Relaxed crystal structures

Ba3Lu4O9 (R32), relaxed in r2SCAN+rVV10:
{"group": "R32", "cell": {"a": 5.977, "c": 24.792}, "sites": [["Ba", "3a", 0, 0, 0], ["Ba", "6c", 0, 0, 0.4187], ["Lu", "6c", 0, 0, 0.1571], ["Lu", "6c", 0, 0, 0.2821], ["O", "9d", 0.5498, 0, 0], ["O", "18f", 0.0117, 0.461, 0.4435]]}
